Relaxed crystal structures

KB2H7 (C2), relaxed in PBE:
{"group": "C2", "cell": {"a": 8.694, "b": 4.858, "c": 6.413, "beta": 118.02}, "sites": [["K", "2a", 0, 0, 0], ["B", "4c", 0.5644, 0.0145, 0.6929], ["H", "2b", 0, 0.6618, 0.5], ["H", "4c", 0.666, 0.1985, 0.8042], ["H", "4c", 0.6392, 0.803, 0.6977], ["H", "4c", 0.4475, -0.0099, 0.7451]]}

KB2H7 (Imm2), relaxed in PBE:
{"group": "Imm2", "cell": {"a": 4.948, "b": 6.254, "c": 8.023}, "sites": [["K", "2a", 0, 0, 0], ["B", "4d", 0, 0.178, 0.3784], ["H", "2a", 0, 0, 0.4654], ["H", "4d", 0, 0.2823, 0.507], ["H", "8e", 0.2061, 0.2028, 0.2992]]}

KB2H7 (I-4), relaxed in PBE:
{"group": "I-4", "cell": {"a": 7.213, "c": 8.701}, "sites": [["K", "4e", 0, 0, 0.24], ["B", "8g", 0.0931, 0.3785, 0.0267], ["H", "4f", 0, 0.5, 0.1072], ["H", "8g", 0.1959, 0.344, 0.1347], ["H", "8g", 0.1748, 0.4356, 0.9151], ["H", "8g", -0.0121, 0.2515, 1.0006]]}
